Relaxed structures from a DFT study of these cases:
- triethylaluminium adsorbed on a full inhibitor layer of (dimethylamino)trimethylsilane (bound by SiMe3(NMe2) + H* → SiC3H9* + C2H7N; 2.8 per nm²) on amorphous SiO2 with 4.1 OH per nm²
- the reaction O-H* + AlEt3 → O-AlEt2* + C2H6 (AlEt3 = triethylaluminium) at a full inhibitor layer of (dimethylamino)trimethylsilane (bound by SiMe3(NMe2) + H* → SiC3H9* + C2H7N; 2.8 per nm²) on amorphous SiO2 with 4.1 OH per nm²
- the reaction O-[C3H9Si]* + AlEt3 → O-AlEt2* + [C3H9Si]Et (AlEt3 = triethylaluminium) at a full inhibitor layer of (dimethylamino)trimethylsilane (bound by SiMe3(NMe2) + H* → SiC3H9* + C2H7N; 2.8 per nm²) on amorphous SiO2 with 4.1 OH per nm²
- triethylaluminium adsorbed on a full inhibitor layer of (dimethylamino)trimethylsilane (bound by SiMe3(NMe2) + H* → SiC3H9* + C2H7N; 2.8 per nm²), less one molecule per cell, on amorphous SiO2 with 4.1 OH per nm²
- the reaction O-H* + AlEt3 → O-AlEt2* + C2H6 (AlEt3 = triethylaluminium) at a full inhibitor layer of (dimethylamino)trimethylsilane (bound by SiMe3(NMe2) + H* → SiC3H9* + C2H7N; 2.8 per nm²), less one molecule per cell, on amorphous SiO2 with 4.1 OH per nm²
- the reaction O-[C3H9Si]* + AlEt3 → O-AlEt2* + [C3H9Si]Et (AlEt3 = triethylaluminium) at a full inhibitor layer of (dimethylamino)trimethylsilane (bound by SiMe3(NMe2) + H* → SiC3H9* + C2H7N; 2.8 per nm²), less one molecule per cell, on amorphous SiO2 with 4.1 OH per nm²

They can include metastable forms and reference structures, such as a clean host or a free molecule. Learned potentials proposed many of the starting structures, and made any amorphous part.

A slab (AlC18H59O60Si33), relaxed in r2SCAN+rVV10 with the first 34 atoms held:
171
Lattice="12.0481 0 0 -0.1842 12.0409 0 0 0 30" pbc="T T F"
H 6.495 8.504 6
H 1.397 2.37 6.221
H 5.891 4.253 6.189
H 11.44 11.547 6.236
O 0.269 11.591 6.618
O 0.771 2.226 6.933
O 8.161 3.645 7.092
H 10.633 4.226 7.212
Si 6.606 3.958 7.436
Si 6.571 8.685 7.449
Si 0.771 0.764 7.654
O 7.192 10.182 7.744
H 2.94 4.14 7.884
Si 9.444 3.98 8.027
O 5.941 2.668 8.148
O 7.549 7.546 8.092
O 5.076 8.57 8.086
O 2.237 0.405 8.21
O 6.488 5.182 8.481
O 9.145 0.083 8.704
O 11.695 0.874 8.784
O 9.067 5.368 8.81
O 3.884 10.753 8.875
O 9.703 2.679 8.951
Si 7.654 6.183 8.968
Si 7.948 10.878 9.001
Si 3.326 0.06 9.346
Si 10.2 1.178 9.301
Si 4.285 9.267 9.312
O 8.806 9.659 9.647
O 2.968 8.441 9.835
O 6.863 11.426 10.101
O 5.329 9.28 10.562
O 2.308 11.819 10.685
Si 3.004 4.299 9.329
O 3.011 5.895 9.459
O 4.471 1.163 9.664
Si 5.355 2.52 9.657
O 4.37 3.745 9.988
O 1.792 3.601 10.149
O 7.304 6.464 10.516
Si 2.849 7.02 10.576
O 6.545 2.653 10.756
O 10.336 1.102 10.909
Si 9.214 9.494 11.213
O 1.41 6.776 11.287
O 10.687 10.052 11.494
O 11.748 3.26 11.582
O 4.142 7.029 11.575
Si 1.317 3.317 11.676
O 9.022 7.978 11.714
Si 7.111 11.481 11.715
O 9.047 3.18 11.775
Si 10.456 2.362 11.938
Si 7.69 7.084 11.947
Si 4.981 8.392 11.912
Si 7.596 2.47 11.97
Si 2.01 0.299 12.13
O 7.889 0.886 12.064
O 8.202 10.379 12.096
O 1.997 1.931 12.213
O 0.321 11.854 12.384
O 6.417 7.954 12.532
O 1.744 4.572 12.643
Si 1.193 6.109 12.761
Si 11.397 10.651 12.819
O 5.904 11.217 12.767
O 4 9.239 12.873
O 8.013 5.954 13.038
O 2.771 11.616 13.234
O 10.7 1.847 13.44
O 7.039 2.871 13.44
O 11.748 6.066 13.392
O 0.221 9.395 13.35
O 1.946 7.21 13.706
Si 3.362 10.276 13.938
O 10.342 11.3 13.889
Si 1.136 8.491 14.341
Si 5.915 11.328 14.406
Si 10.193 0.751 14.513
Si 8.377 6.055 14.624
O 6.058 0.847 14.8
O 8.632 1.116 14.783
Si 7.242 1.942 14.77
O 9.733 6.935 14.793
H 6.577 7.339 14.849
H 4.197 3.134 14.856
Si 11.282 6.51 14.91
O 2.271 9.512 14.86
H 4.865 4.769 14.979
O 4.525 10.716 14.953
H 1.902 0.82 15.071
O 7.124 10.547 15.12
O 8.74 4.643 15.28
O 7.13 6.772 15.396
O 0.095 7.829 15.383
H 1.373 2.399 15.645
C 4.438 3.942 15.553
H 8.066 4.093 15.72
O 10.913 0.886 15.933
C 1.633 1.387 15.966
H 3.498 4.29 15.99
O 11.585 5.347 15.966
H -0.081 10.268 16.049
O 7.026 2.853 16.09
H 9.796 9.586 16.062
H 3.955 7.964 16.259
H 2.708 6.747 16.431
H 2.528 1.442 16.587
H 8.825 8.252 16.667
Si 7.54 10.337 16.72
Si 0.214 0.565 16.845
C 9.061 9.303 16.816
Si 5.613 3.359 16.87
C 3.532 7.239 16.959
C 0.261 10.766 16.955
H 4.298 6.48 17.132
H 1.31 10.508 17.104
H 4.722 1.063 17.221
H 5.988 8.448 17.178
H 8.866 0.438 17.296
H 7.122 0.578 17.521
H 10.086 3.172 17.459
H 6.578 5.551 17.522
H 5.207 10.035 17.492
H 1.428 3.564 17.569
Si 11.568 5.17 17.622
C 6.128 9.451 17.583
C 7.788 11.945 17.62
C 4.896 1.944 17.843
H 9.523 9.42 17.8
H 11.739 10.343 17.785
H 9.205 4.632 17.896
H 1.96 5.214 17.898
C 6.159 4.687 18.042
H 2.342 8.69 18.021
C 10.129 4.077 18.067
C 1.182 4.478 18.109
H 0.051 7.545 18.148
H 10.357 7.252 18.18
H 3.933 2.249 18.265
C 3.085 7.919 18.259
C 11.329 6.827 18.438
H 3.165 11.406 18.462
C 11.98 1.18 18.575
H 5.314 5.033 18.642
H 6.463 9.389 18.626
H 5.536 1.656 18.679
H 11.909 2.259 18.668
H 6.91 4.295 18.732
H 7.899 11.718 18.685
H 2.537 7.189 18.874
H 11.061 0.743 18.975
H 10.154 3.787 19.121
H 0.758 0.838 19.205
H 1.216 4.256 19.179
H 11.358 6.717 19.527
Al 4.446 8.697 19.463
C 2.993 11.291 19.537
H 2.028 10.787 19.643
H 6.268 6.904 19.701
H 3.066 0.259 19.948
C 4.114 10.493 20.212
H 5.05 11.068 20.178
C 5.764 7.57 20.409
H 7.414 9.005 20.585
H 5.218 6.894 21.083
C 6.813 8.345 21.22
H 3.896 10.396 21.284
H 7.521 7.686 21.733
H 6.349 8.982 21.977

A slab (AlC18H59O60Si33), relaxed in r2SCAN+rVV10 with the first 34 atoms held:
171
Lattice="12.0481 0 0 -0.1842 12.0409 0 0 0 30" pbc="T T F"
H 6.495 8.504 6
H 1.397 2.37 6.221
H 5.891 4.253 6.189
H 11.44 11.547 6.235
O 0.269 11.591 6.618
O 0.771 2.226 6.933
O 8.161 3.645 7.092
H 10.633 4.226 7.212
Si 6.606 3.958 7.436
Si 6.571 8.685 7.449
Si 0.771 0.764 7.654
O 7.192 10.182 7.744
H 2.94 4.14 7.884
Si 9.444 3.98 8.027
O 5.941 2.668 8.148
O 7.549 7.546 8.092
O 5.076 8.57 8.086
O 2.237 0.405 8.21
O 6.488 5.182 8.481
O 9.145 0.083 8.704
O 11.695 0.874 8.784
O 9.067 5.368 8.81
O 3.884 10.753 8.875
O 9.703 2.679 8.951
Si 7.654 6.183 8.968
Si 7.948 10.878 9.001
Si 3.326 0.06 9.346
Si 10.2 1.178 9.301
Si 4.285 9.267 9.312
O 8.806 9.659 9.647
O 2.968 8.441 9.835
O 6.863 11.426 10.101
O 5.329 9.28 10.562
O 2.308 11.819 10.685
Si 3.004 4.301 9.328
O 2.996 5.896 9.466
O 4.467 1.166 9.662
Si 5.352 2.522 9.655
O 4.372 3.751 9.986
O 1.797 3.587 10.142
O 7.3 6.457 10.515
Si 2.835 7.022 10.583
O 6.541 2.649 10.753
O 10.335 1.104 10.909
Si 9.213 9.5 11.217
O 1.394 6.772 11.295
O 10.682 10.051 11.533
O 11.748 3.265 11.562
O 4.132 7.03 11.578
O 9.042 3.195 11.744
Si 1.316 3.31 11.667
O 9.021 7.979 11.7
Si 7.111 11.49 11.716
Si 10.449 2.378 11.92
Si 7.691 7.086 11.938
Si 4.98 8.39 11.907
Si 7.598 2.478 11.962
Si 2.007 0.29 12.135
O 7.896 0.894 12.066
O 8.195 10.38 12.097
O 1.994 1.924 12.211
O 0.315 11.857 12.389
O 6.419 7.958 12.522
O 1.739 4.565 12.634
Si 1.18 6.097 12.77
O 5.901 11.24 12.765
O 4.017 9.251 12.865
Si 11.385 10.668 12.856
O 8.021 5.973 13.043
O 2.754 11.603 13.251
O 10.677 1.892 13.433
O 7.051 2.895 13.429
O 11.751 6.033 13.447
O 0.212 9.424 13.416
O 1.934 7.203 13.701
Si 3.376 10.268 13.944
O 10.333 11.353 13.908
Si 1.143 8.482 14.36
Si 5.919 11.353 14.406
Si 10.185 0.807 14.524
H 4.29 3.493 14.63
Si 8.357 6.182 14.626
H 6.659 7.612 14.737
O 6.048 0.876 14.788
O 8.624 1.163 14.815
Si 7.225 1.978 14.772
H 1.525 2.159 14.789
H 5.132 5.039 14.807
O 9.737 7.029 14.768
Si 11.262 6.531 14.943
O 2.328 9.447 14.858
O 4.536 10.728 14.955
O 7.136 10.579 15.112
C 4.568 4.272 15.346
O 7.129 7 15.315
O 8.658 4.81 15.38
O 0.12 7.817 15.42
H 1.061 11.347 15.355
H 0.705 3.402 15.731
H 7.974 4.193 15.698
H 3.645 4.733 15.706
C 1.283 2.48 15.807
O 10.924 0.989 15.93
O 11.442 5.381 16.043
O 6.977 2.922 16.061
H 9.468 8.887 16.171
H 2.229 2.707 16.302
H 4.08 7.42 16.393
H 10.012 10.548 16.418
C 1.036 11.556 16.423
H 2.428 6.825 16.481
Si 0.356 1.124 16.678
Si 5.569 3.571 16.747
Si 7.584 10.4 16.713
C 9.321 9.782 16.774
H 2.072 11.574 16.773
H 0.531 10.719 16.913
H 4.35 1.416 17.003
C 3.27 7.175 17.087
H 6.486 8.182 17.204
H 5.358 9.565 17.227
H 10.06 3.003 17.329
H 8.408 0.677 17.373
H 6.692 5.67 17.446
H 2.571 9.201 17.368
H 6.663 0.434 17.537
C 6.36 9.219 17.513
C 4.64 2.241 17.658
Si 11.145 5.232 17.679
H 3.609 6.317 17.674
C 7.453 12 17.656
H 8.916 4.246 17.813
H 9.588 9.549 17.807
C 6.17 4.852 17.948
H 9.446 7.029 17.866
C 9.92 3.864 17.984
C 2.91 8.363 17.985
H 3.728 2.668 18.087
H 1.295 4.117 18.058
H 11.074 7.674 18.124
C 10.419 6.822 18.32
H 1.355 5.838 18.437
C 0.113 1.364 18.504
H 5.224 1.835 18.487
C 0.739 4.939 18.509
H 5.33 5.286 18.493
H 2.035 8.098 18.601
H 6.529 9.302 18.593
H 6.841 4.406 18.685
H 4.506 11.442 18.727
H 7.575 11.782 18.721
H 11.837 2.357 18.8
H 11.427 0.642 18.873
H 1.059 1.153 19.009
H 9.973 3.519 19.02
Al 4.303 8.968 19.24
H 10.267 6.754 19.401
H 0.602 4.712 19.57
H 2.137 11.122 19.568
H 7.127 7.288 19.724
C 4.311 10.897 19.66
H 4.747 6.646 20.235
C 2.968 11.375 20.234
H 5.125 11.18 20.338
H 3.121 0.418 20.389
C 5.108 7.653 20.477
C 6.634 7.622 20.641
H 7.036 8.612 20.879
H 2.75 10.913 21.201
H 6.957 6.949 21.44
H 4.656 7.881 21.455

A slab (AlC18H59O60Si33), relaxed in r2SCAN+rVV10 with the first 34 atoms held:
171
Lattice="12.0481 0 0 -0.1842 12.0409 0 0 0 30" pbc="T T F"
H 6.495 8.504 6
H 1.397 2.37 6.221
H 5.891 4.253 6.189
H 11.44 11.547 6.236
O 0.269 11.591 6.618
O 0.771 2.226 6.933
O 8.161 3.645 7.092
H 10.633 4.226 7.212
Si 6.606 3.958 7.436
Si 6.571 8.685 7.449
Si 0.771 0.764 7.654
O 7.192 10.182 7.744
H 2.94 4.14 7.884
Si 9.444 3.98 8.027
O 5.941 2.668 8.148
O 7.549 7.546 8.092
O 5.076 8.57 8.086
O 2.237 0.405 8.21
O 6.488 5.182 8.481
O 9.145 0.083 8.704
O 11.695 0.874 8.784
O 9.067 5.368 8.81
O 3.884 10.753 8.875
O 9.703 2.679 8.951
Si 7.654 6.183 8.968
Si 7.948 10.878 9.001
Si 3.326 0.06 9.346
Si 10.2 1.178 9.301
Si 4.285 9.267 9.312
O 8.806 9.659 9.647
O 2.968 8.441 9.835
O 6.863 11.426 10.101
O 5.329 9.28 10.562
O 2.308 11.819 10.685
Si 3.006 4.298 9.33
O 3.016 5.895 9.458
O 4.472 1.162 9.663
Si 5.358 2.518 9.659
O 4.371 3.742 9.992
O 1.791 3.602 10.149
O 7.299 6.463 10.514
Si 2.853 7.019 10.575
O 6.546 2.645 10.762
O 10.339 1.102 10.91
Si 9.213 9.493 11.213
O 1.415 6.772 11.286
O 10.683 10.06 11.493
O 11.75 3.257 11.591
O 4.147 7.027 11.573
Si 1.319 3.316 11.677
O 9.028 7.974 11.706
Si 7.108 11.48 11.718
O 9.048 3.178 11.778
Si 10.456 2.359 11.943
Si 7.696 7.081 11.94
Si 4.985 8.392 11.912
Si 7.599 2.465 11.977
Si 2.011 0.299 12.131
O 7.897 0.88 12.07
O 8.192 10.367 12.097
O 2.001 1.931 12.213
O 0.322 11.855 12.391
O 6.424 7.953 12.528
O 1.75 4.571 12.644
Si 1.2 6.107 12.762
Si 11.392 10.653 12.821
O 5.901 11.229 12.775
O 4.01 9.24 12.875
O 8.024 5.948 13.027
O 2.778 11.618 13.23
O 0.212 9.391 13.348
O 10.693 1.846 13.449
O 7.043 2.868 13.447
O 11.755 6.062 13.391
O 1.952 7.21 13.707
Si 3.367 10.279 13.936
O 10.331 11.301 13.887
Si 1.136 8.492 14.334
Si 5.914 11.331 14.418
Si 10.192 0.748 14.526
Si 8.368 6.112 14.615
H 6.64 7.497 14.726
O 6.063 0.847 14.823
O 8.637 1.132 14.817
Si 7.239 1.95 14.789
H 4.914 4.79 14.849
O 9.741 6.966 14.766
O 2.271 9.515 14.847
H 4.136 3.201 14.863
Si 11.282 6.516 14.904
O 4.52 10.723 14.959
H 1.974 0.785 15.134
O 7.114 10.526 15.119
O 8.693 4.732 15.345
O 7.128 6.908 15.313
O 0.102 7.829 15.38
C 4.449 4.038 15.493
H 1.403 2.369 15.655
H 8.017 4.143 15.725
O 10.932 0.863 15.937
H 3.547 4.482 15.924
C 1.661 1.366 16.005
O 11.562 5.352 15.964
O 7.01 2.889 16.088
H 9.847 9.808 16.065
H -0.044 10.235 16.084
H 9.021 8.342 16.568
H 2.529 1.446 16.662
Si 7.523 10.281 16.72
Si 5.613 3.49 16.836
C 9.139 9.401 16.787
Si 0.228 0.543 16.86
H 4.027 7.177 16.897
H 2.273 7.161 17.036
H 6.068 8.274 17.028
C 0.295 10.746 16.983
H 3.141 8.682 17.067
H 1.347 10.502 17.13
H 8.638 0.466 17.344
H 4.666 1.246 17.319
H 6.614 5.71 17.338
C 3.182 7.646 17.41
H 10.079 3.199 17.486
H 1.414 3.547 17.541
C 6.2 9.23 17.532
H 6.886 0.431 17.576
Si 11.579 5.181 17.621
H 5.252 9.773 17.565
C 7.616 11.883 17.661
H 9.574 9.503 17.784
H 11.781 10.326 17.818
C 4.873 2.153 17.892
H 9.215 4.661 17.949
C 6.167 4.897 17.912
H 1.977 5.189 17.867
C 10.14 4.102 18.098
C 1.189 4.465 18.083
H 0.111 7.55 18.117
H 10.416 7.289 18.218
H 3.436 11.091 18.187
H 3.926 2.506 18.313
H 5.305 5.306 18.447
C 11.389 6.845 18.438
H 6.597 9.042 18.54
C 11.964 1.16 18.585
H 5.525 1.89 18.728
H 11.923 2.241 18.68
H 6.886 4.556 18.661
H 7.753 11.649 18.722
C 3.324 7.555 18.935
H 11.019 0.752 18.953
H 10.191 3.806 19.149
H 0.711 0.791 19.24
H 1.232 4.244 19.153
H 3.43 6.506 19.239
C 3.222 11.15 19.26
H 2.38 7.886 19.395
H 2.286 10.608 19.421
H 3.216 0.164 19.482
H 11.463 6.733 19.523
Al 4.739 8.65 19.774
H 5.278 11.145 19.948
C 4.362 10.56 20.1
H 6.572 6.924 20.222
H 7.914 9.082 20.285
C 6.208 7.798 20.776
C 7.385 8.701 21.166
H 4.129 10.687 21.166
H 5.762 7.378 21.69
H 7.054 9.574 21.733
H 8.132 8.183 21.774

A slab (C12H44O60Si33), relaxed in r2SCAN+rVV10 with the first 34 atoms held:
149
Lattice="12.0481 0 0 -0.1842 12.0409 0 0 0 27.5" pbc="T T F"
H 6.495 8.504 6
H 1.397 2.37 6.221
H 5.891 4.253 6.189
H 11.44 11.547 6.235
O 0.269 11.591 6.618
O 0.771 2.226 6.933
O 8.161 3.645 7.092
H 10.633 4.226 7.212
Si 6.606 3.958 7.436
Si 6.571 8.685 7.449
Si 0.771 0.764 7.654
O 7.192 10.182 7.743
H 2.94 4.14 7.884
Si 9.444 3.98 8.027
O 5.941 2.668 8.148
O 7.549 7.546 8.092
O 5.076 8.57 8.086
O 2.237 0.405 8.21
O 6.488 5.182 8.481
O 9.145 0.083 8.704
O 11.695 0.874 8.784
O 9.067 5.368 8.81
O 3.884 10.753 8.875
O 9.703 2.679 8.951
Si 7.654 6.183 8.968
Si 7.948 10.878 9
Si 3.326 0.06 9.347
Si 10.2 1.178 9.301
Si 4.285 9.267 9.312
O 8.806 9.659 9.647
O 2.968 8.441 9.835
O 6.863 11.426 10.101
O 5.329 9.28 10.562
O 2.308 11.819 10.685
Si 3.02 4.3 9.326
O 3.058 5.896 9.458
O 4.473 1.158 9.659
Si 5.363 2.509 9.662
O 4.376 3.733 9.994
O 1.793 3.62 10.139
O 7.281 6.471 10.506
Si 2.867 7.021 10.567
O 6.534 2.619 10.786
O 10.34 1.101 10.904
Si 9.184 9.464 11.218
O 1.415 6.776 11.25
O 11.725 3.292 11.545
O 10.662 10.003 11.498
O 4.126 7.05 11.602
Si 1.293 3.327 11.654
O 9 7.948 11.73
Si 7.104 11.477 11.721
O 9.035 3.169 11.752
Si 10.451 2.371 11.918
Si 4.977 8.411 11.93
Si 7.6 2.442 11.993
Si 7.66 7.062 11.951
Si 1.958 0.303 12.108
O 7.925 0.863 12.078
O 8.168 10.345 12.099
O 1.95 1.934 12.195
O 0.265 11.851 12.296
O 6.405 7.94 12.534
O 1.723 4.575 12.633
Si 1.191 6.117 12.716
Si 11.388 10.639 12.791
O 5.891 11.26 12.776
O 4.006 9.278 12.893
O 7.977 5.868 12.977
O 2.659 11.61 13.243
O 11.721 6.111 13.293
O 0.249 9.408 13.327
O 10.744 1.846 13.408
O 7.077 2.834 13.477
O 1.934 7.197 13.694
Si 3.322 10.309 13.942
O 10.353 11.284 13.877
Si 1.134 8.489 14.319
Si 5.897 11.337 14.425
Si 10.288 0.748 14.498
O 9.252 4.191 14.549
Si 8.565 5.662 14.47
H 5.155 4.29 14.641
Si 7.366 1.957 14.842
Si 11.294 6.492 14.828
O 9.708 6.776 14.816
O 6.206 0.828 14.869
O 8.752 1.112 14.868
O 2.269 9.488 14.882
O 4.435 10.873 14.94
H 10.029 4.109 15.116
O 6.955 10.362 15.146
H 5.492 7.741 15.156
H 6.5 5.689 15.321
O 0.068 7.809 15.339
H 3.745 3.754 15.517
C 4.695 4.282 15.635
O 7.4 5.927 15.557
O 11.185 0.904 15.825
O 11.639 5.262 15.811
H 4.445 5.312 15.908
O 7.146 2.858 16.152
C 5.381 8.138 16.167
H 8.831 8.315 16.28
H 4.369 8.534 16.269
H 10.976 9.91 16.334
Si 6.651 9.461 16.53
H 0.598 10.389 16.659
H 4.468 1.304 16.88
Si 5.773 3.413 16.913
H 5.498 7.311 16.871
C 11.623 10.431 17.041
H 1.628 3.514 17.144
C 8.264 8.746 17.104
Si 11.286 0.15 17.305
H 10.434 3.019 17.33
H 8.676 11.847 17.431
Si 11.79 5.08 17.465
H 2.192 5.157 17.466
C 4.808 2.002 17.648
H 8.88 9.501 17.593
H 4.967 10.949 17.578
H 9.441 4.412 17.749
H 1.487 1.051 17.778
C 1.451 4.404 17.751
H 8.071 7.948 17.826
C 10.406 3.93 17.933
H 6.925 5.373 17.905
C 5.951 10.57 17.858
H 10.634 7.199 18.033
H 11.6 9.869 17.978
C 9.605 0.232 18.105
H 0.337 7.414 18.058
H 6.595 11.424 18.076
H 3.927 2.4 18.161
C 0.539 1.004 18.321
H 9.296 1.256 18.323
C 6.328 4.544 18.283
C 11.579 6.723 18.311
H 5.395 1.442 18.378
H 0.26 2.015 18.611
H 1.623 4.139 18.797
H 5.463 4.953 18.813
H 5.837 9.998 18.784
H 10.435 3.638 18.986
H 6.927 3.989 19.01
H 9.394 11.703 19.037
H 0.715 0.43 19.236
H 11.573 6.588 19.397

A slab (AlC18H59O60Si33), relaxed in r2SCAN+rVV10 with the first 34 atoms held:
171
Lattice="12.0481 0 0 -0.1842 12.0409 0 0 0 30" pbc="T T F"
H 6.495 8.504 6
H 1.397 2.37 6.221
H 5.891 4.253 6.189
H 11.44 11.547 6.236
O 0.269 11.591 6.618
O 0.771 2.226 6.933
O 8.161 3.645 7.092
H 10.633 4.226 7.212
Si 6.606 3.958 7.436
Si 6.571 8.685 7.449
Si 0.771 0.764 7.654
O 7.192 10.182 7.744
H 2.94 4.14 7.884
Si 9.444 3.98 8.027
O 5.941 2.668 8.148
O 7.549 7.546 8.092
O 5.076 8.57 8.086
O 2.237 0.405 8.21
O 6.488 5.182 8.481
O 9.145 0.083 8.704
O 11.695 0.874 8.784
O 9.067 5.368 8.81
O 3.884 10.753 8.875
O 9.703 2.679 8.951
Si 7.654 6.183 8.968
Si 7.948 10.878 9.001
Si 3.326 0.06 9.346
Si 10.2 1.178 9.301
Si 4.285 9.267 9.312
O 8.806 9.659 9.647
O 2.968 8.441 9.835
O 6.863 11.426 10.101
O 5.329 9.28 10.562
O 2.308 11.819 10.685
Si 3.025 4.314 9.329
O 3.042 5.908 9.471
O 4.469 1.162 9.661
Si 5.359 2.512 9.657
O 4.385 3.744 9.992
O 1.805 3.638 10.15
O 7.301 6.442 10.517
Si 2.849 7.028 10.589
O 6.545 2.608 10.766
O 10.33 1.106 10.909
Si 9.214 9.468 11.21
O 1.401 6.779 11.285
O 11.733 3.296 11.511
O 10.672 10.054 11.506
O 4.127 7.05 11.605
Si 1.298 3.348 11.661
O 9.031 7.947 11.692
Si 7.119 11.451 11.719
O 9.038 3.169 11.77
Si 10.466 2.384 11.914
Si 7.692 7.058 11.948
Si 4.984 8.407 11.926
Si 7.605 2.431 11.971
Si 1.97 0.324 12.106
O 7.906 0.848 12.097
O 8.202 10.343 12.1
O 1.975 1.957 12.19
O 0.263 11.923 12.308
O 6.434 7.969 12.5
O 1.69 4.591 12.663
Si 1.146 6.136 12.765
Si 11.377 10.714 12.803
O 5.926 11.154 12.777
O 4.016 9.261 12.902
O 8.004 5.936 13.05
O 2.681 11.605 13.219
O 0.266 9.502 13.324
O 10.772 1.919 13.42
O 7.055 2.82 13.447
O 11.701 6.11 13.401
O 1.902 7.239 13.71
H 4.522 2.484 13.79
Si 3.334 10.306 13.939
O 10.341 11.385 13.887
Si 1.118 8.55 14.321
Si 5.959 11.18 14.421
Si 10.328 0.851 14.547
H 3.069 2.716 14.734
Si 8.277 6.181 14.655
H 6.886 7.919 14.717
Si 7.331 1.941 14.791
C 4.081 2.306 14.773
H 5.267 5.27 14.773
O 9.666 7.038 14.754
O 6.395 0.652 14.858
H 4.003 1.237 14.937
O 8.82 1.344 14.948
Si 11.202 6.62 14.896
O 2.28 9.513 14.887
O 4.462 10.859 14.929
O 7.065 7.111 15.214
O 6.938 10.141 15.172
O 0.024 7.941 15.33
H 1.93 0.08 15.418
O 8.42 4.837 15.474
H 3.661 5.129 15.465
C 4.726 5.012 15.687
O 11.216 0.96 15.87
O 6.718 2.884 16.018
O 11.471 5.539 16.044
Si 4.997 3.228 16.099
H 1.889 3.74 16.134
H 11.157 10.011 16.126
C 1.845 0.262 16.489
H 4.996 5.732 16.453
H 2.337 6.744 16.473
H 5.084 8.133 16.552
H 9.157 8.869 16.618
H 2.256 1.251 16.68
H 0.399 2.973 16.657
Si 6.877 9.823 16.844
Si 0.071 0.159 17.019
C 1.191 3.654 16.97
Al 7.931 4.102 16.988
H 2.279 11.562 17.002
C 11.338 10.454 17.104
H 4.426 9.619 17.249
H 9.025 1.848 17.313
Si 0.457 5.316 17.324
C 8.344 8.8 17.339
C 5.284 8.945 17.254
C 1.797 6.613 17.412
H 8.063 7.753 17.421
H 6.269 0.065 17.497
H 6.635 6.196 17.537
H 7.849 12.016 17.504
H 0 9.814 17.632
H 1.4 7.586 17.71
H 10.4 10.425 17.658
C 6.935 11.463 17.734
H 4.113 1.698 17.833
C 4.567 2.69 17.831
H 10.164 3.038 17.798
H 1.721 3.215 17.814
C 9.103 2.786 17.87
C 6.922 5.345 18.162
H 2.532 6.309 18.165
H 5.367 8.499 18.25
H 3.874 3.384 18.308
H 8.713 9.13 18.313
H 5.464 2.647 18.45
H 5.973 4.937 18.529
C 11.884 0.89 18.712
H 0.018 1.961 18.783
H 6.923 11.286 18.814
C 11.551 5.38 18.917
H 10.74 4.655 18.966
H 10.874 0.698 19.078
H 8.713 6.226 19.087
H 11.123 6.375 19.057
C 8.714 2.526 19.334
H 0.53 0.384 19.391
C 7.717 5.873 19.369
H 10.756 8.591 19.383
H 7.628 2.495 19.477
H 9.1 1.577 19.718
H 0.174 5.195 19.762
H 7.214 6.716 19.855
H 9.088 3.31 19.996
H 7.86 5.104 20.129
C 10.988 8.828 20.423
H 10.947 9.915 20.523
H -0.029 8.518 20.607
H 8.99 8.447 21.184
H 10.061 7.056 21.27
C 10.02 8.141 21.376
H 10.248 8.381 22.416
